Relaxed structures from a DFT study of Zr in place of Hf at the 180° domain wall on (010) in polar orthorhombic (Pca21) Hf0.5Zr0.5O2

They can include metastable forms and reference structures, such as a clean host or a free molecule. Learned potentials proposed many of the starting structures, and made any amorphous part.

The defect with the wall at one place (Hf35O144Zr37), relaxed in r2SCAN+rVV10:
216
Lattice="5.0629 5.2509 0 -5.0629 5.2509 0 -0.0001 0.0004 45.5355" pbc="T T T"
O -1.256 4.109 0.013
O 3.807 4.109 0.013
O -3.808 6.325 0.017
O 1.255 6.325 0.017
Hf 0.047 2.565 1.206
Zr -2.442 5.354 1.232
Zr 2.621 5.354 1.232
Hf 0.047 7.816 1.206
O 1.772 1.964 2.237
O 1.772 7.215 2.237
O -0.756 0.823 2.277
O -0.756 6.074 2.277
O -0.832 3.481 2.792
O -3.365 4.554 2.841
O 1.698 4.554 2.841
O -0.832 8.732 2.792
Zr -2.545 2.807 3.882
Zr 2.518 2.807 3.882
Hf -0.016 5.145 3.901
Hf -0.016 10.396 3.901
O -1.254 1.472 4.899
O -3.801 6.485 4.897
O 1.262 6.486 4.897
O -1.254 6.723 4.899
O -1.253 4.087 5.249
O 3.809 4.087 5.249
O 1.262 3.868 5.25
O 1.261 9.119 5.25
Hf -0.001 2.508 6.252
Zr -2.53 5.445 6.259
Zr 2.533 5.445 6.259
Hf -0.001 7.759 6.252
O 1.806 1.982 7.245
O 1.806 7.233 7.244
O -0.716 0.77 7.271
O -0.716 6.021 7.271
O -0.715 3.395 7.929
O -0.715 8.646 7.929
O -3.257 4.608 7.955
O 1.806 4.608 7.955
Zr -2.53 2.82 8.94
Zr 2.533 2.819 8.94
Hf 0 5.133 8.946
Hf 0 10.384 8.946
O -3.801 6.493 9.949
O 1.262 6.493 9.95
O -1.253 1.462 9.95
O -1.253 6.713 9.95
O 1.263 3.86 10.303
O -1.254 4.097 10.3
O 3.809 4.097 10.3
O 1.263 9.11 10.303
Hf -0.015 2.519 11.298
Zr -2.545 5.432 11.317
Zr 2.518 5.432 11.317
Hf -0.015 7.771 11.298
O 1.698 1.927 12.359
O -0.832 6.106 12.408
O 4.231 6.106 12.408
O 1.698 7.178 12.359
O -0.755 3.447 12.923
O -0.755 8.698 12.923
O -3.29 4.588 12.962
O 1.773 4.588 12.963
Zr -2.441 2.728 13.967
Zr 2.622 2.728 13.967
Hf 0.047 5.19 13.992
Hf 0.048 10.441 13.992
O -1.256 1.483 15.188
O 1.256 3.699 15.183
O -1.259 4.186 15.221
O 3.804 4.186 15.221
O -3.81 6.403 15.218
O 1.253 6.403 15.218
O -1.256 6.734 15.187
O 1.256 8.95 15.183
Hf -0.05 2.696 16.412
Zr -2.624 5.157 16.437
Zr 2.439 5.157 16.436
Hf -0.05 7.947 16.412
O -1.777 3.296 17.441
O -1.777 8.547 17.441
O 0.751 4.44 17.481
O 0.75 9.691 17.48
O 0.828 1.78 17.998
O -1.701 5.957 18.047
O 3.362 5.957 18.047
O 0.828 7.032 17.998
Hf 0.014 0.116 19.107
Hf 0.014 5.367 19.107
Zr -2.52 7.703 19.088
Zr 2.543 7.703 19.088
O 1.252 3.791 20.102
O -1.264 4.024 20.099
O 3.799 4.024 20.099
O 1.252 9.042 20.102
O -1.264 1.389 20.457
O -3.812 6.427 20.456
O 1.251 6.427 20.457
O -1.264 6.64 20.458
Hf -0.004 2.755 21.456
Zr -2.536 5.063 21.462
Zr 2.527 5.064 21.462
Hf -0.003 8.007 21.456
O -1.823 3.269 22.438
O -1.823 8.52 22.438
O 0.698 4.5 22.464
O 0.697 9.752 22.464
O 0.705 1.872 23.141
O 0.706 7.123 23.14
O -1.815 5.897 23.168
O 3.248 5.896 23.168
Zr -2.526 7.684 24.146
Zr 2.538 7.684 24.146
Hf 0.008 0.135 24.154
Hf 0.008 5.387 24.152
O 1.26 3.817 25.128
O -1.255 3.998 25.125
O 3.807 3.997 25.126
O 1.261 9.068 25.125
O -1.257 1.372 25.521
O -3.803 6.444 25.518
O 1.259 6.444 25.518
O -1.256 6.623 25.52
Hf 0.005 2.764 26.492
Zr -2.522 5.057 26.498
Zr 2.534 5.056 26.499
Hf 0.006 8.011 26.491
O -1.826 3.267 27.473
O 0.691 4.51 27.496
O -1.821 8.522 27.477
O 0.7 9.757 27.488
O 0.699 1.889 28.187
O -1.832 5.892 28.218
O 3.22 5.896 28.216
O 0.687 7.137 28.193
Zr 0.008 0.131 29.192
Hf 0.003 5.388 29.196
Zr -2.527 7.684 29.191
Zr 2.534 7.682 29.19
O 1.256 3.82 30.169
O -1.259 3.998 30.169
O 3.798 3.992 30.179
O 1.261 9.061 30.181
O -1.265 1.376 30.571
O 1.255 6.441 30.562
O -3.802 6.45 30.569
O -1.259 6.621 30.565
Hf 0.003 2.763 31.538
Zr -2.528 5.055 31.547
Zr 2.531 5.058 31.547
Hf 0.002 8.01 31.541
O -1.825 3.268 32.52
O 0.693 4.505 32.544
O -1.828 8.517 32.522
O 0.693 9.755 32.544
O 0.691 1.88 33.234
O 0.694 7.129 33.234
O -1.827 5.891 33.261
O 3.234 5.891 33.261
Hf 0.003 0.136 34.239
Hf 0.003 5.387 34.24
Zr -2.53 7.683 34.233
Zr 2.535 7.683 34.233
O 1.257 3.817 35.215
O -1.259 3.998 35.214
O 3.804 3.999 35.215
O 1.257 9.068 35.215
O -1.259 1.374 35.607
O -3.806 6.441 35.605
O 1.257 6.441 35.605
O -1.259 6.625 35.606
Hf 0.005 2.76 36.58
Zr -2.528 5.059 36.587
Zr 2.535 5.059 36.587
Hf 0.005 8.011 36.579
O -1.816 3.272 37.567
O 0.705 4.497 37.594
O -1.816 8.523 37.567
O 0.705 9.747 37.594
O 0.697 1.874 38.269
O -1.824 5.895 38.295
O 3.239 5.895 38.295
O 0.697 7.125 38.268
Hf -0.005 0.13 39.277
Hf -0.005 5.381 39.277
Zr -2.538 7.689 39.27
Zr 2.525 7.689 39.271
O 1.25 3.802 40.278
O -1.265 4.015 40.277
O 3.798 4.015 40.277
O 1.25 9.053 40.278
O -1.266 1.399 40.635
O -3.813 6.416 40.633
O 1.25 6.416 40.633
O -1.266 6.65 40.635
Hf 0.012 2.742 41.627
Zr -2.521 5.079 41.646
Zr 2.541 5.079 41.646
Hf 0.012 7.993 41.627
O -1.704 3.331 42.686
O -4.238 4.407 42.736
O 0.825 4.407 42.736
O -1.704 8.582 42.687
O 0.748 1.815 43.254
O -1.779 5.921 43.294
O 3.284 5.921 43.294
O 0.749 7.066 43.255
Hf -0.051 0.071 44.323
Zr 2.437 2.532 44.297
Hf -0.051 5.322 44.323
Zr 2.437 7.783 44.297
O -1.26 1.561 45.514
O 1.252 3.777 45.516
O -1.26 6.812 45.514
O 1.252 9.028 45.516

The defect with the wall at one place (Hf35O144Zr37), relaxed in r2SCAN+rVV10:
216
Lattice="5.0629 5.2509 0 -5.0629 5.2509 0 -0.0001 0.0004 45.5355" pbc="T T T"
O -1.301 4.099 0.02
O 3.762 4.098 0.019
O -3.852 6.315 0.021
O 1.211 6.315 0.021
Hf 0.002 2.554 1.212
Zr -2.487 5.344 1.237
Zr 2.576 5.344 1.237
Hf 0.002 7.805 1.212
O 1.73 1.955 2.24
O 1.73 7.206 2.24
O -0.797 6.06 2.28
O 4.266 6.06 2.28
O -0.874 3.468 2.8
O -3.408 4.545 2.849
O 1.655 4.545 2.849
O -0.874 8.719 2.8
Zr -2.591 2.798 3.888
Zr 2.471 2.798 3.888
Hf -0.062 5.133 3.907
Hf -0.062 10.384 3.907
O -1.3 1.458 4.901
O -3.847 6.477 4.899
O 1.216 6.478 4.899
O -1.3 6.709 4.902
O 1.215 3.861 5.258
O -1.3 4.073 5.257
O 3.763 4.073 5.256
O 1.215 9.112 5.258
Hf -0.045 2.494 6.256
Zr -2.576 5.437 6.263
Zr 2.488 5.437 6.263
Hf -0.045 7.745 6.256
O 1.774 1.98 7.239
O 1.774 7.231 7.238
O -0.747 6.001 7.265
O 4.317 6 7.264
O -0.755 3.378 7.94
O -0.754 8.629 7.941
O -3.297 4.604 7.968
O 1.766 4.603 7.968
Zr -2.586 2.817 8.947
Zr 2.478 2.817 8.947
Hf -0.056 5.114 8.953
Hf -0.056 10.366 8.955
O -1.309 1.433 9.926
O -3.854 6.503 9.928
O 1.208 6.502 9.925
O -1.308 6.682 9.929
O 1.209 3.877 10.321
O -1.307 4.056 10.319
O 3.755 4.056 10.319
O 1.209 9.129 10.322
Hf -0.053 2.489 11.292
Zr -2.582 5.444 11.3
Zr 2.475 5.443 11.299
Hf -0.052 7.736 11.294
O 1.774 1.978 12.279
O -0.737 5.989 12.296
O 4.316 5.993 12.288
O 1.779 7.233 12.274
O -0.734 3.363 12.994
O -3.267 4.604 13.017
O 1.785 4.608 13.019
O -0.745 8.611 12.988
Zr -2.581 2.819 13.991
Zr 2.48 2.816 13.992
Hf -0.05 5.112 13.997
Zr -0.055 10.369 13.994
O -1.308 1.438 14.981
O -3.845 6.508 14.979
O 1.213 6.502 14.97
O -1.302 6.68 14.969
O 1.212 3.88 15.367
O 3.756 4.049 15.37
O -1.302 4.058 15.363
O 1.218 9.124 15.372
Hf -0.048 2.49 16.342
Zr -2.578 5.442 16.348
Zr 2.481 5.445 16.348
Hf -0.05 7.737 16.338
O 1.783 1.984 17.321
O -0.738 5.995 17.344
O 4.325 5.995 17.345
O 1.78 7.232 17.321
O -0.739 3.371 18.035
O -0.737 8.62 18.035
O -3.279 4.61 18.062
O 1.782 4.609 18.062
Zr -2.58 2.817 19.034
Zr 2.485 2.817 19.034
Hf -0.049 5.113 19.041
Hf -0.048 10.363 19.039
O -1.303 1.432 20.015
O -3.849 6.501 20.014
O 1.213 6.502 20.015
O -1.302 6.683 20.015
O 1.214 3.876 20.407
O -1.302 4.059 20.405
O 3.761 4.059 20.405
O 1.214 9.126 20.407
Hf -0.05 2.489 21.38
Zr -2.581 5.441 21.387
Zr 2.482 5.441 21.387
Hf -0.05 7.74 21.38
O 1.771 1.978 22.366
O -0.75 6.003 22.393
O 4.313 6.003 22.393
O 1.771 7.229 22.366
O -0.742 3.375 23.069
O -3.285 4.605 23.095
O 1.778 4.605 23.095
O -0.742 8.626 23.069
Zr -2.571 2.811 24.071
Zr 2.492 2.811 24.071
Hf -0.041 5.12 24.077
Hf -0.041 10.37 24.077
O -1.296 1.448 25.078
O -3.844 6.486 25.077
O 1.219 6.486 25.077
O -1.296 6.699 25.078
O 1.22 3.851 25.435
O -1.296 4.084 25.432
O 3.767 4.084 25.432
O 1.22 9.102 25.435
Hf -0.058 2.508 26.427
Zr -2.587 5.422 26.446
Zr 2.476 5.423 26.446
Hf -0.058 7.759 26.427
O 1.658 1.919 27.486
O -0.871 6.094 27.536
O 4.191 6.094 27.536
O 1.658 7.17 27.486
O -0.794 3.435 28.054
O -3.33 4.58 28.094
O 1.733 4.58 28.094
O -0.794 8.686 28.054
Zr -2.483 2.718 29.097
Zr 2.58 2.719 29.097
Hf 0.006 5.179 29.122
Hf 0.006 10.43 29.122
O -1.298 1.473 30.316
O 1.214 3.689 30.314
O -3.852 6.392 30.348
O 1.211 6.392 30.347
O -1.298 6.724 30.316
O 1.214 8.94 30.313
O -1.301 4.176 30.351
O 3.762 4.176 30.351
Hf -0.093 2.686 31.541
Hf -0.093 7.936 31.542
Zr -2.667 5.148 31.567
Zr 2.396 5.147 31.567
O -1.818 3.287 32.572
O 0.71 4.429 32.612
O -1.818 8.538 32.572
O 0.71 9.68 32.612
O 0.786 1.769 33.127
O 0.786 7.02 33.126
O -1.744 5.948 33.176
O 3.319 5.948 33.176
Hf -0.031 0.105 34.236
Hf -0.031 5.356 34.236
Zr -2.564 7.695 34.217
Zr 2.499 7.695 34.217
O 1.207 3.779 35.234
O -1.309 4.016 35.232
O 3.754 4.016 35.232
O 1.207 9.03 35.234
O -1.308 1.383 35.586
O -3.856 6.414 35.584
O 1.206 6.414 35.584
O -1.308 6.634 35.585
Hf -0.046 2.743 36.588
Zr -2.58 5.056 36.595
Zr 2.483 5.056 36.595
Hf -0.046 7.994 36.588
O -1.852 3.268 37.58
O 0.669 4.48 37.606
O -1.852 8.519 37.58
O 0.669 9.731 37.606
O 0.669 1.855 38.264
O -1.853 5.894 38.291
O 3.21 5.894 38.29
O 0.669 7.106 38.264
Hf -0.047 0.117 39.282
Hf -0.047 5.368 39.282
Zr -2.58 7.682 39.275
Zr 2.483 7.682 39.275
O 1.206 3.788 40.286
O -1.309 4.008 40.285
O 3.754 4.008 40.285
O 1.206 9.039 40.286
O -1.31 1.391 40.638
O -3.857 6.404 40.636
O 1.206 6.404 40.636
O -1.31 6.642 40.638
Hf -0.032 2.731 41.634
Hf -0.032 7.982 41.634
Zr -2.566 5.069 41.653
Zr 2.497 5.069 41.653
O -1.745 3.322 42.694
O 0.785 4.394 42.744
O -1.745 8.574 42.694
O 0.785 9.645 42.744
O 0.708 1.802 43.257
O -1.82 5.912 43.298
O 3.243 5.913 43.298
O 0.708 7.053 43.258
Zr 2.393 2.522 44.303
Hf -0.095 5.311 44.328
Hf 4.967 5.311 44.328
Zr 2.393 7.773 44.302
O -1.305 1.552 45.518
O 1.208 3.767 45.522
O -1.304 6.802 45.519
O 1.208 9.018 45.522

The defect with the wall at one place (Hf35O144Zr37), relaxed in r2SCAN+rVV10:
216
Lattice="5.0629 5.2509 0 -5.0629 5.2509 0 -0.0001 0.0004 45.5355" pbc="T T T"
O -1.257 4.109 0.011
O 3.806 4.109 0.01
O -3.809 6.325 0.014
O 1.254 6.324 0.014
Hf 0.046 2.565 1.204
Zr -2.443 5.353 1.229
Zr 2.621 5.354 1.23
Hf 0.046 7.816 1.204
O 1.771 1.963 2.235
O 1.771 7.214 2.235
O -0.756 0.822 2.275
O -0.757 6.073 2.275
O -0.832 3.481 2.789
O -3.366 4.553 2.839
O 1.697 4.553 2.839
O -0.833 8.732 2.789
Zr -2.545 2.806 3.88
Zr 2.518 2.806 3.88
Hf -0.016 5.145 3.899
Hf -0.016 10.396 3.899
O -1.254 1.471 4.897
O -3.801 6.485 4.895
O 1.262 6.485 4.895
O -1.254 6.722 4.897
O 1.261 3.867 5.248
O -1.254 4.087 5.247
O 3.809 4.087 5.247
O 1.261 9.118 5.248
Hf -0.001 2.507 6.25
Zr -2.53 5.444 6.257
Zr 2.532 5.444 6.257
Hf -0.001 7.758 6.25
O 1.805 1.982 7.243
O 1.805 7.233 7.242
O -0.716 0.77 7.269
O -0.716 6.021 7.269
O -0.716 3.395 7.927
O -0.716 8.646 7.926
O -3.257 4.607 7.953
O 1.806 4.607 7.953
Zr -2.53 2.819 8.938
Zr 2.533 2.819 8.938
Hf 0 5.132 8.945
Hf 0 10.383 8.945
O -1.253 1.461 9.949
O -3.801 6.492 9.947
O 1.262 6.492 9.948
O -1.253 6.712 9.949
O 1.263 3.859 10.301
O -1.254 4.097 10.298
O 3.81 4.097 10.298
O 1.263 9.11 10.301
Hf -0.015 2.519 11.297
Zr -2.545 5.431 11.315
Zr 2.518 5.431 11.315
Hf -0.015 7.77 11.297
O 1.697 1.927 12.357
O -0.832 6.106 12.407
O 4.231 6.106 12.407
O 1.697 7.177 12.357
O -0.755 3.447 12.921
O -0.755 8.698 12.921
O -3.29 4.587 12.96
O 1.773 4.588 12.961
Zr -2.441 2.727 13.966
Zr 2.622 2.727 13.966
Hf 0.048 5.19 13.991
Hf 0.048 10.441 13.991
O -1.256 1.483 15.187
O 1.257 3.699 15.182
O -1.258 4.186 15.219
O 3.805 4.187 15.219
O -3.809 6.402 15.216
O 1.254 6.402 15.217
O -1.256 6.734 15.186
O 1.257 8.95 15.182
Hf -0.05 2.696 16.411
Zr -2.624 5.157 16.436
Zr 2.44 5.157 16.435
Hf -0.05 7.948 16.41
O -1.778 3.296 17.439
O -1.778 8.546 17.439
O 0.75 4.441 17.479
O 0.749 9.693 17.478
O 0.826 1.782 17.998
O -1.703 5.956 18.048
O 3.36 5.956 18.048
O 0.827 7.033 17.997
Hf 0.015 0.117 19.107
Hf 0.015 5.369 19.104
Zr -2.52 7.704 19.087
Zr 2.544 7.704 19.087
O 1.253 3.793 20.101
O -1.262 4.024 20.096
O 3.799 4.023 20.099
O 1.254 9.043 20.098
O -1.263 1.389 20.458
O -3.81 6.429 20.456
O 1.251 6.43 20.456
O -1.263 6.641 20.457
Hf -0.004 2.758 21.456
Zr -2.531 5.065 21.46
Zr 2.525 5.064 21.462
Hf -0.002 8.006 21.454
O -1.822 3.273 22.44
O -1.815 8.529 22.445
O 0.695 4.506 22.462
O 0.705 9.753 22.455
O 0.71 1.883 23.139
O 0.699 7.13 23.145
O -1.82 5.899 23.17
O 3.233 5.904 23.168
Zr 0.009 0.13 24.153
Hf 0.004 5.387 24.156
Zr -2.526 7.687 24.151
Zr 2.535 7.685 24.15
O 1.255 3.818 25.132
O -1.26 4.002 25.131
O 3.797 3.995 25.141
O 1.261 9.059 25.143
O -1.266 1.379 25.53
O -3.803 6.45 25.529
O 1.254 6.441 25.521
O -1.26 6.623 25.524
Hf 0.002 2.763 26.499
Zr -2.529 5.057 26.509
Zr 2.531 5.059 26.508
Hf 0.001 8.011 26.503
O -1.827 3.268 27.481
O 0.692 4.506 27.505
O -1.829 8.517 27.482
O 0.691 9.757 27.505
O 0.692 1.881 28.196
O -1.827 5.892 28.222
O 3.235 5.892 28.222
O 0.695 7.13 28.195
Hf 0.004 0.138 29.2
Hf 0.005 5.388 29.201
Zr -2.529 7.683 29.194
Zr 2.536 7.683 29.194
O 1.258 3.82 30.174
O -1.257 3.997 30.172
O 3.805 3.998 30.172
O 1.259 9.07 30.173
O -1.258 1.372 30.569
O -3.805 6.444 30.567
O 1.259 6.445 30.567
O -1.258 6.622 30.569
Hf 0.004 2.763 31.539
Zr -2.528 5.057 31.546
Zr 2.535 5.057 31.546
Hf 0.005 8.014 31.539
O -1.827 3.266 32.518
O 0.693 4.505 32.544
O -1.827 8.517 32.518
O 0.693 9.756 32.544
O 0.692 1.88 33.234
O 0.692 7.131 33.234
O -1.828 5.891 33.261
O 3.235 5.891 33.261
Hf 0.004 0.137 34.239
Hf 0.003 5.388 34.239
Zr -2.529 7.683 34.232
Zr 2.534 7.683 34.232
O 1.258 3.818 35.214
O -1.258 3.999 35.212
O 3.805 3.999 35.213
O 1.258 9.069 35.214
O -1.259 1.374 35.606
O -3.805 6.443 35.604
O 1.258 6.443 35.604
O -1.259 6.625 35.606
Hf 0.005 2.761 36.578
Zr -2.527 5.059 36.586
Zr 2.536 5.059 36.586
Hf 0.005 8.012 36.578
O -1.816 3.272 37.565
O 0.705 4.498 37.592
O -1.816 8.523 37.565
O 0.705 9.749 37.592
O 0.697 1.875 38.268
O -1.824 5.896 38.294
O 3.239 5.896 38.294
O 0.697 7.126 38.268
Hf -0.005 0.131 39.276
Hf -0.005 5.382 39.276
Zr -2.538 7.69 39.269
Zr 2.525 7.69 39.269
O 1.25 3.803 40.276
O -1.265 4.015 40.275
O 3.798 4.015 40.275
O 1.249 9.053 40.276
O -1.267 1.399 40.634
O -3.813 6.417 40.631
O 1.25 6.417 40.631
O -1.267 6.65 40.634
Hf 0.012 2.742 41.625
Zr -2.522 5.079 41.644
Zr 2.541 5.079 41.644
Hf 0.012 7.993 41.625
O -1.704 3.332 42.684
O -4.238 4.407 42.734
O 0.825 4.407 42.734
O -1.704 8.583 42.685
O 0.748 1.816 43.252
O -1.78 5.921 43.292
O 3.283 5.922 43.292
O 0.748 7.066 43.252
Hf -0.052 0.071 44.32
Zr 2.437 2.532 44.295
Hf -0.052 5.322 44.321
Zr 2.437 7.783 44.295
O -1.261 1.562 45.512
O 1.252 3.777 45.514
O -1.261 6.812 45.512
O 1.252 9.028 45.515

The defect with the wall at one place (Hf35O144Zr37), relaxed in r2SCAN+rVV10:
216
Lattice="5.0629 5.2509 0 -5.0629 5.2509 0 -0.0001 0.0004 45.5355" pbc="T T T"
O -1.257 4.108 0.012
O 3.806 4.108 0.011
O -3.809 6.324 0.014
O 1.254 6.324 0.014
Hf 0.046 2.564 1.204
Zr -2.442 5.354 1.229
Zr 2.621 5.354 1.23
Hf 0.047 7.815 1.204
O 1.774 1.965 2.233
O 1.774 7.215 2.233
O -0.753 0.819 2.272
O -0.754 6.07 2.273
O -0.829 3.478 2.791
O -3.363 4.554 2.841
O 1.7 4.554 2.841
O -0.83 8.729 2.791
Zr -2.546 2.807 3.88
Zr 2.517 2.807 3.88
Hf -0.016 5.143 3.899
Hf -0.016 10.394 3.899
O -1.254 1.469 4.894
O -3.801 6.486 4.892
O 1.262 6.487 4.892
O -1.254 6.72 4.894
O 1.261 3.87 5.25
O -1.254 4.084 5.249
O 3.809 4.084 5.248
O 1.261 9.121 5.25
Hf 0 2.504 6.249
Hf 0 7.755 6.249
Zr -2.53 5.447 6.255
Zr 2.533 5.446 6.255
O 1.818 1.989 7.232
O 1.818 7.24 7.232
O -0.703 0.761 7.259
O -0.703 6.012 7.259
O -0.71 3.388 7.933
O -0.71 8.639 7.932
O -3.252 4.613 7.959
O 1.812 4.613 7.959
Zr -2.539 2.826 8.938
Zr 2.524 2.825 8.938
Hf -0.008 5.125 8.946
Hf -0.009 10.376 8.946
O -1.261 1.445 9.924
O -3.808 6.509 9.922
O 1.255 6.509 9.922
O -1.261 6.696 9.924
O 1.256 3.884 10.311
O -1.261 4.07 10.31
O 3.802 4.07 10.31
O 1.256 9.135 10.311
Hf -0.008 2.5 11.287
Zr -2.538 5.451 11.294
Zr 2.524 5.451 11.294
Hf -0.008 7.751 11.287
O -0.709 0.763 12.301
O 1.812 1.987 12.274
O -0.709 6.014 12.301
O 1.812 7.238 12.274
O -0.701 3.386 12.975
O -3.243 4.614 13.001
O 1.82 4.614 13.002
O -0.701 8.637 12.975
Zr -2.528 2.821 13.977
Zr 2.535 2.821 13.978
Hf 0.002 5.13 13.984
Hf 0.002 10.381 13.983
O -1.253 1.458 14.985
O -3.801 6.495 14.983
O 1.262 6.495 14.984
O -1.252 6.709 14.985
O 1.264 3.861 15.342
O -1.253 4.095 15.339
O 3.81 4.094 15.339
O 1.264 9.112 15.342
Hf -0.014 2.518 16.333
Hf -0.015 7.769 16.334
Zr -2.544 5.433 16.352
Zr 2.52 5.433 16.352
O 1.702 1.929 17.392
O -0.829 6.105 17.444
O 4.235 6.104 17.443
O 1.7 7.179 17.394
O -0.75 3.446 17.959
O -3.286 4.59 18
O 1.778 4.59 18.001
O -0.751 8.695 17.961
Zr -2.439 2.729 19.003
Zr 2.622 2.728 19.003
Hf 0.052 5.19 19.027
Hf 0.05 10.44 19.03
O -1.255 1.483 20.223
O 1.259 3.699 20.222
O -1.256 6.735 20.228
O 1.26 8.951 20.219
O -1.255 4.187 20.255
O 3.806 4.185 20.259
O -3.808 6.403 20.252
O 1.252 6.404 20.256
Hf -0.052 2.7 21.45
Hf -0.048 7.948 21.448
Zr -2.614 5.163 21.469
Zr 2.438 5.157 21.473
O -1.774 3.303 22.481
O 0.751 4.448 22.517
O -1.764 8.559 22.491
O 0.761 9.696 22.511
O 0.835 1.792 23.03
O 0.82 7.04 23.041
O -1.706 5.962 23.087
O 3.349 5.969 23.082
Zr 0.012 0.109 24.142
Hf 0.01 5.369 24.148
Zr -2.522 7.707 24.13
Zr 2.54 7.706 24.129
O 1.244 3.792 25.142
O -1.27 4.027 25.142
O 3.787 4.02 25.154
O 1.251 9.034 25.154
O -1.276 1.396 25.504
O -3.815 6.433 25.502
O 1.244 6.425 25.497
O -1.269 6.641 25.499
Hf -0.009 2.756 26.499
Zr -2.541 5.063 26.509
Zr 2.519 5.066 26.509
Hf -0.01 8.004 26.504
O -1.825 3.273 27.486
O 0.694 4.5 27.511
O -1.827 8.522 27.489
O 0.694 9.751 27.51
O 0.702 1.872 28.185
O -1.818 5.898 28.212
O 3.245 5.899 28.212
O 0.704 7.121 28.185
Hf 0.001 0.135 29.198
Hf 0.002 5.386 29.2
Zr -2.532 7.684 29.192
Zr 2.533 7.685 29.192
O 1.254 3.816 30.175
O -1.262 4 30.174
O 3.801 4 30.174
O 1.254 9.067 30.174
O -1.262 1.374 30.565
O -3.809 6.442 30.564
O 1.254 6.442 30.564
O -1.262 6.624 30.566
Hf 0 2.762 31.54
Zr -2.532 5.058 31.546
Zr 2.531 5.058 31.546
Hf 0 8.013 31.539
O -1.829 3.266 32.519
O 0.691 4.504 32.545
O -1.83 8.517 32.519
O 0.691 9.755 32.545
O 0.691 1.879 33.233
O 0.691 7.13 33.233
O -1.83 5.891 33.261
O 3.234 5.891 33.26
Hf 0.001 0.136 34.239
Hf 0.001 5.387 34.239
Zr -2.531 7.683 34.232
Zr 2.532 7.683 34.232
O 1.256 3.817 35.214
O -1.26 3.998 35.213
O 3.803 3.998 35.213
O 1.256 9.068 35.214
O -1.261 1.374 35.606
O -3.808 6.442 35.604
O 1.255 6.442 35.604
O -1.261 6.625 35.606
Hf 0.003 2.76 36.578
Zr -2.529 5.058 36.586
Zr 2.534 5.059 36.586
Hf 0.003 8.011 36.578
O -1.817 3.272 37.565
O 0.703 4.497 37.592
O -1.818 8.523 37.566
O 0.704 9.748 37.592
O 0.696 1.874 38.268
O -1.825 5.895 38.294
O 3.238 5.895 38.294
O 0.696 7.125 38.268
Hf -0.006 0.13 39.276
Hf -0.006 5.381 39.276
Zr -2.539 7.689 39.269
Zr 2.524 7.689 39.269
O 1.249 3.802 40.276
O -1.266 4.014 40.275
O 3.797 4.014 40.276
O 1.249 9.052 40.276
O -1.267 1.398 40.634
O -3.814 6.416 40.631
O 1.249 6.416 40.631
O -1.267 6.649 40.634
Hf 0.011 2.741 41.625
Zr -2.522 5.078 41.644
Zr 2.54 5.078 41.644
Hf 0.011 7.992 41.625
O -1.705 3.331 42.684
O -4.238 4.406 42.734
O 0.825 4.406 42.734
O -1.704 8.582 42.685
O 0.748 1.814 43.252
O -1.78 5.92 43.292
O 3.283 5.92 43.292
O 0.748 7.065 43.252
Hf -0.052 0.07 44.321
Zr 2.436 2.531 44.295
Hf -0.052 5.321 44.321
Zr 2.436 7.782 44.295
O -1.261 1.561 45.511
O 1.252 3.777 45.514
O -1.261 6.812 45.511
O 1.252 9.028 45.515
